Relaxed point defects in K5Hf4Au3O12 (P-62m)

Each is one defect in a periodic cell, named by the atoms that it adds and removes. Nearby atoms may have rearranged, and its site needn't be the most stable one. Unless it was free, the lattice is the bulk crystal's, which may come from another functional.

Au in place of one O atom (Au10Hf12K15O35, charge -2, atomic moments summing to 0.7 μB), loosely relaxed in r2SCAN:
72
Lattice="8.7391 5.0455 0 0 10.0911 0 0 0 12.5717" pbc="T T T"
K 2.102 3.648 0
O 1.117 1.961 1.72
O 4.152 3.07 1.742
O 0.561 5.069 1.823
O 4.113 6.992 1.821
O 1.158 8.051 1.814
O 6.962 8.087 1.831
O 3.5 10.055 1.795
O 7.005 12.102 1.849
O 6.493 5.047 1.884
Hf 2.895 1.802 2.767
Hf 2.919 8.361 2.838
Hf 0.049 3.39 2.923
Hf 5.853 6.743 2.938
Hf 5.836 13.443 2.942
Hf 0.009 6.709 2.952
O 1.754 3.033 3.875
K 8.541 5.024 4.117
O 4.514 12.408 4.125
O 5.617 5.042 4.199
O 1.598 7.323 4.17
O 7.446 7.392 4.176
O 4.51 7.755 4.17
O 8.489 10.097 4.203
O 7.397 12.78 4.202
K 5.855 10.088 4.277
K 2.977 5.101 4.512
Au 2.674 10.164 4.776
Au 1.47 2.121 6.248
Au 1.577 7.46 6.248
Au 4.415 12.382 6.246
Au 5.617 5.058 6.261
Au 7.42 7.432 6.254
Au 4.486 7.827 6.267
Au 8.577 10.063 6.269
Au 7.347 12.732 6.252
Au 2.905 10.081 7.308
K 8.472 5.004 7.983
K 2.949 5.114 8.153
O 5.591 5.041 8.318
O 1.576 7.369 8.319
O 7.425 7.399 8.333
O 8.53 10.103 8.318
O 7.364 12.752 8.302
O 4.484 7.761 8.358
O 4.48 12.396 8.372
K 5.89 10.088 8.477
O 1.706 2.975 8.562
O 1.811 10.128 9.294
Hf 0.058 3.379 9.611
Hf 0.027 6.728 9.574
Hf 5.836 6.737 9.592
Hf 2.904 8.434 9.645
Hf 5.81 13.44 9.578
Hf 2.846 1.746 9.663
O 6.468 5.04 10.637
O 3.883 10.041 10.591
O 4.119 3.072 10.748
O 0.561 5.072 10.691
O 4.099 6.991 10.704
O 6.963 8.075 10.686
O 7.004 12.117 10.665
O 1.218 7.909 10.769
O 1.164 2.15 10.877
K 1.791 10.084 12.398
K 4.743 5.047 12.539
K 7.889 6.541 12.536
K 5.006 8.554 12.529
K 7.551 10.075 12.53
K 5.027 11.556 12.502
K 7.922 13.631 12.536
K 2.111 6.487 12.569

Au in place of one Hf atom (Au10Hf11K15O36, charge -3), loosely relaxed in r2SCAN:
72
Lattice="8.7391 5.0455 0 0 10.0911 0 0 0 12.5717" pbc="T T T"
K 4.645 5.042 0.055
K 4.966 11.594 0.06
K 7.872 13.645 0.056
K 1.985 3.567 0.196
K 7.932 6.592 0.194
K 7.564 10.027 0.195
O 1.426 1.629 1.772
O 0.782 5.446 1.784
O 6.532 8.045 1.772
O 4.083 3.069 1.938
O 6.442 5.026 1.936
O 3.921 6.935 1.917
O 1.141 8.269 1.915
O 3.689 10.016 1.916
O 6.961 12.101 1.937
Au 8.734 8.428 2.653
Hf 5.741 6.709 3.003
Hf 0.029 6.817 3.01
Hf 2.919 8.408 2.974
Hf 2.974 11.707 3.003
Hf 5.827 3.366 3.051
K 0.08 0.258 3.955
K 2.653 4.981 3.969
K 6.011 9.899 3.953
O 5.289 4.982 4.235
O 1.625 7.405 4.248
O 2.694 10.035 4.248
O 4.701 12.183 4.236
O 7.494 13.116 4.241
O 1.784 2.569 4.331
O 7.174 7.257 4.32
O 4.437 7.788 4.253
O 8.522 10.373 4.345
Au 1.618 2.698 6.311
Au 5.446 5.037 6.269
Au 7.366 7.333 6.305
Au 1.608 7.357 6.285
Au 4.489 7.805 6.283
Au 2.658 10.083 6.282
Au 8.493 10.16 6.322
Au 4.587 12.295 6.27
Au 7.456 12.952 6.272
K 2.9 5.027 8.186
K 8.733 5.063 8.188
K 5.844 10.086 8.193
O 1.58 2.769 8.39
O 5.542 5.048 8.352
O 1.601 7.296 8.36
O 7.438 7.332 8.389
O 4.529 7.824 8.352
O 2.608 10.102 8.355
O 8.456 10.075 8.399
O 4.512 12.365 8.353
O 7.425 12.853 8.352
Hf 2.913 1.692 9.608
Hf 5.826 3.364 9.59
Hf 5.838 6.72 9.606
Hf 2.913 8.408 9.559
Hf 8.73 11.766 9.613
Hf 0 3.361 9.652
O 4.051 7.024 10.649
O 3.548 10.086 10.648
O 1.188 2.023 10.731
O 4.083 3.037 10.694
O 6.416 5.036 10.694
O 0.567 5.06 10.734
O 1.148 8.115 10.654
O 6.984 8.053 10.727
O 6.981 12.11 10.698
K 2.057 6.646 12.568
K 4.86 8.547 12.561
K 1.823 10.023 12.561

Au in place of one Hf atom (Au10Hf11K15O36, charge -1), loosely relaxed in r2SCAN:
72
Lattice="8.7391 5.0455 0 0 10.0911 0 0 0 12.5717" pbc="T T T"
K 1.748 10.093 0.023
K 4.965 11.583 0.041
K 7.892 6.596 0.119
K 7.557 10.004 0.146
K 2.001 3.517 0.155
O 6.561 8.045 1.701
O 1.217 1.832 1.929
O 4.076 3.053 1.941
O 6.41 5.025 1.879
O 0.765 5.195 1.93
O 3.932 6.943 1.907
O 1.142 8.158 1.893
O 3.559 10.049 1.912
O 6.996 12.104 1.91
Hf 5.756 6.734 2.903
Hf 5.836 3.37 3.011
Hf 0.022 6.83 2.995
Hf 2.92 8.402 2.985
Au 8.693 8.627 2.991
Hf 2.925 11.75 3.043
K 0.043 0.198 4.071
K 2.826 4.997 4.099
K 5.886 9.994 4.056
O 5.541 5.041 4.238
O 1.609 7.361 4.247
O 7.392 7.438 4.15
O 4.489 7.775 4.224
O 4.646 12.288 4.244
O 7.487 12.974 4.237
O 2.694 10.031 4.261
O 8.482 10.255 4.305
O 1.827 2.599 4.411
Au 7.404 7.433 6.218
Au 5.594 5.05 6.264
Au 1.612 7.335 6.286
Au 4.505 7.778 6.263
Au 2.664 10.069 6.294
Au 8.522 10.139 6.323
Au 4.566 12.341 6.281
Au 7.446 12.877 6.277
Au 1.647 2.703 6.372
K 2.937 5.03 8.247
K 8.719 5.063 8.205
K 5.834 10.081 8.236
O 5.592 5.037 8.315
O 1.591 7.301 8.339
O 7.417 7.362 8.318
O 4.507 7.801 8.317
O 2.618 10.095 8.347
O 4.499 12.371 8.344
O 7.423 12.826 8.338
O 1.579 2.768 8.411
O 8.474 10.081 8.382
Hf 2.906 1.683 9.617
Hf 5.835 6.721 9.569
Hf 2.904 8.399 9.561
Hf 8.729 8.405 9.635
Hf 8.731 11.758 9.612
Hf 5.828 13.441 9.578
O 4.048 7.01 10.62
O 1.166 2.013 10.73
O 4.083 3.025 10.689
O 0.557 5.043 10.733
O 6.415 5.034 10.659
O 1.157 8.084 10.665
O 6.969 8.052 10.685
O 3.499 10.075 10.668
O 6.979 12.098 10.685
K 4.816 8.559 12.526
K 4.635 5.034 12.558
K 2.024 6.559 12.566
K 7.856 13.659 12.568

Au in place of one Hf atom (Au10Hf11K15O36, charge -2, atomic moments summing to 0.9 μB), loosely relaxed in r2SCAN:
72
Lattice="8.7391 5.0455 0 0 10.0911 0 0 0 12.5717" pbc="T T T"
K 2.021 6.546 0.02
K 7.87 13.655 0.031
K 7.539 10.036 0.14
K 4.948 11.593 0.052
K 1.959 3.514 0.206
K 7.97 6.571 0.15
O 6.604 8.013 1.705
O 1.402 1.62 1.771
O 4.075 3.073 1.93
O 6.418 5.026 1.892
O 0.687 5.255 1.899
O 3.941 6.938 1.895
O 1.153 8.172 1.899
O 3.694 10.002 1.931
O 6.975 12.114 1.933
Hf 5.729 6.706 2.934
Hf 5.819 3.375 3.027
Hf 0.016 6.839 3.03
Hf 2.93 8.41 2.98
Au 8.464 8.666 2.951
Hf 2.927 11.721 2.986
K 0.065 0.249 3.968
K 2.727 4.98 4.05
K 5.891 10.003 4.136
O 5.424 5.039 4.23
O 7.273 7.382 4.195
O 4.471 7.779 4.23
O 2.693 10.04 4.246
O 4.646 12.287 4.248
O 7.487 13.072 4.239
O 1.73 2.597 4.305
O 1.627 7.4 4.252
O 8.526 10.396 4.41
Au 7.404 7.41 6.244
Au 1.618 2.701 6.294
Au 5.518 5.057 6.265
Au 1.618 7.359 6.291
Au 4.501 7.792 6.27
Au 2.663 10.084 6.28
Au 4.569 12.339 6.279
Au 7.457 12.939 6.279
Au 8.506 10.171 6.383
K 2.922 5.021 8.201
K 8.735 5.066 8.181
K 5.835 10.082 8.242
O 5.568 5.04 8.332
O 7.433 7.342 8.341
O 4.525 7.807 8.331
O 2.618 10.09 8.344
O 4.516 12.368 8.345
O 1.585 2.758 8.369
O 1.601 7.291 8.357
O 8.457 10.074 8.423
O 7.438 12.844 8.352
Hf 0.007 3.346 9.639
Hf 0 6.714 9.627
Hf 5.845 6.714 9.582
Hf 2.918 8.393 9.557
Hf 2.918 11.774 9.598
Hf 5.837 13.447 9.583
O 4.06 7.009 10.632
O 3.555 10.075 10.637
O 1.191 2.006 10.714
O 4.088 3.03 10.682
O 0.571 5.038 10.744
O 6.428 5.032 10.672
O 6.994 8.039 10.703
O 1.174 8.077 10.679
O 6.987 12.102 10.7
K 4.863 8.542 12.533
K 4.633 5.021 12.567
K 1.841 9.99 12.564

One K vacancy (Au21Hf28K34O84, charge -1), relaxed in r2SCAN:
167
Lattice="5.8261 0 -12.5717 2.913 15.1366 0 14.5652 5.0455 0" pbc="T T T"
K 10.48 5.034 -12.567
K 13.593 16.605 -12.57
O 9.906 3.047 -10.666
O 12.255 5.047 -10.675
O 18.105 5.044 -10.672
O 6.429 5.057 -10.668
O 9.912 7.055 -10.678
O 15.74 7.051 -10.688
O 6.996 8.084 -10.677
O 12.825 8.078 -10.683
O 18.672 8.062 -10.69
O 9.346 10.082 -10.667
O 15.172 10.09 -10.68
O 12.819 12.09 -10.669
O 18.645 12.105 -10.68
O 15.727 13.13 -10.678
O 18.072 15.138 -10.687
O 15.729 17.148 -10.679
O 21.584 17.165 -10.691
O 18.649 18.178 -10.687
O 7 2.054 -10.627
O 9.911 13.086 -10.627
O 12.287 15.138 -10.625
Hf 8.737 1.67 -9.588
Hf 5.837 3.37 -9.563
Hf 11.655 3.361 -9.58
Hf 5.833 6.731 -9.581
Hf 11.665 6.725 -9.583
Hf 17.501 6.725 -9.599
Hf 8.75 8.406 -9.58
Hf 14.582 8.406 -9.59
Hf 8.751 11.766 -9.564
Hf 14.567 11.774 -9.585
Hf 11.65 13.468 -9.59
Hf 17.48 13.456 -9.589
Hf 17.487 16.822 -9.593
Hf 20.412 18.5 -9.599
O 17.224 5.044 -8.351
O 16.169 7.8 -8.355
O 17.211 15.139 -8.352
O 19.08 17.421 -8.358
O 4.504 2.294 -8.334
O 10.337 2.294 -8.334
O 7.421 2.76 -8.306
K 8.751 5.035 -8.271
O 11.397 5.047 -8.337
K 14.583 5.043 -8.279
O 5.561 5.063 -8.327
O 7.426 7.333 -8.337
O 13.257 7.335 -8.344
O 10.341 7.794 -8.336
K 5.837 10.092 -8.263
O 8.479 10.074 -8.326
K 11.662 10.096 -8.278
O 14.305 10.087 -8.347
K 17.482 10.092 -8.271
O 10.336 12.374 -8.308
O 16.163 12.383 -8.341
O 7.416 12.838 -8.334
O 13.249 12.842 -8.337
O 19.072 12.852 -8.34
K 8.736 15.136 -8.28
O 11.363 15.137 -8.321
K 14.554 15.137 -8.29
O 16.167 17.889 -8.342
Au 4.496 2.309 -6.281
Au 7.414 2.745 -6.269
Au 5.581 5.049 -6.277
Au 11.414 5.044 -6.283
Au 17.224 5.045 -6.297
Au 7.419 7.349 -6.282
Au 13.243 7.354 -6.291
Au 4.503 7.787 -6.286
Au 10.333 7.781 -6.282
Au 16.158 7.79 -6.305
Au 8.498 10.085 -6.276
Au 14.32 10.096 -6.296
Au 10.327 12.392 -6.271
Au 16.153 12.398 -6.288
Au 7.411 12.828 -6.281
Au 13.236 12.836 -6.287
Au 11.389 15.138 -6.276
Au 17.232 15.134 -6.299
Au 13.237 17.443 -6.282
Au 19.07 17.437 -6.307
Au 16.154 17.872 -6.291
K 8.757 5.04 -4.288
K 14.566 5.043 -4.285
O 16.161 7.805 -4.266
K 5.835 10.099 -4.294
K 11.657 10.093 -4.303
K 17.487 10.082 -4.293
O 4.509 12.376 -4.268
O 5.54 15.137 -4.251
K 8.728 15.137 -4.286
K 14.573 15.14 -4.316
O 4.512 2.294 -4.231
O 7.425 2.756 -4.22
O 5.566 5.048 -4.225
O 11.399 5.044 -4.23
O 7.43 7.332 -4.228
O 13.245 7.34 -4.24
O 4.516 7.797 -4.233
O 10.343 7.797 -4.23
O 8.48 10.086 -4.225
O 14.3 10.109 -4.246
O 10.337 12.38 -4.221
O 16.164 12.379 -4.234
O 7.424 12.839 -4.233
O 13.245 12.855 -4.232
O 11.384 15.139 -4.221
O 17.217 15.12 -4.249
O 13.251 17.425 -4.226
O 16.154 17.884 -4.242
Hf 2.912 1.669 -2.982
Hf 5.828 3.361 -2.983
Hf 5.838 6.726 -2.984
Hf 11.675 6.725 -2.979
Hf 8.755 8.405 -2.985
Hf 14.578 8.417 -3.009
Hf 8.741 11.774 -2.984
Hf 14.57 11.778 -2.992
Hf 5.825 13.467 -2.983
Hf 11.653 13.457 -2.982
Hf 17.487 13.453 -2.992
Hf 11.659 16.821 -2.982
Hf 17.49 16.812 -3.011
Hf 14.584 18.499 -2.979
O 4.077 3.047 -1.9
O 6.428 5.049 -1.889
O 12.276 5.045 -1.906
O 4.084 7.057 -1.892
O 9.916 7.052 -1.891
O 15.738 7.1 -1.945
O 7.001 8.078 -1.89
O 12.845 8.061 -1.886
O 3.519 10.083 -1.906
O 9.346 10.087 -1.891
O 15.167 10.103 -1.905
O 6.991 12.09 -1.9
O 12.819 12.105 -1.891
O 4.085 13.085 -1.948
O 9.899 13.131 -1.89
O 15.733 13.131 -1.896
O 6.462 15.137 -1.947
O 12.246 15.14 -1.884
O 9.903 17.147 -1.889
O 15.757 17.166 -1.887
O 12.824 18.177 -1.891
K 2.06 3.472 0.001
K 7.881 3.539 0
K 10.534 5.042 -0.001
K 2.048 6.53 -0.001
K 7.896 6.54 0
K 13.968 6.478 0
K 4.965 8.608 0
K 10.832 8.569 -0.001
K 7.572 10.099 0.001
K 13.41 10.073 -0.001
K 10.786 11.594 -0.001
K 4.976 11.669 -0.001
K 13.705 13.646 -0.001
K 7.763 13.674 0
K 10.436 15.139 0
K 16.326 15.16 -0.001
K 13.739 16.659 -0.002
K 16.881 18.747 -0.003
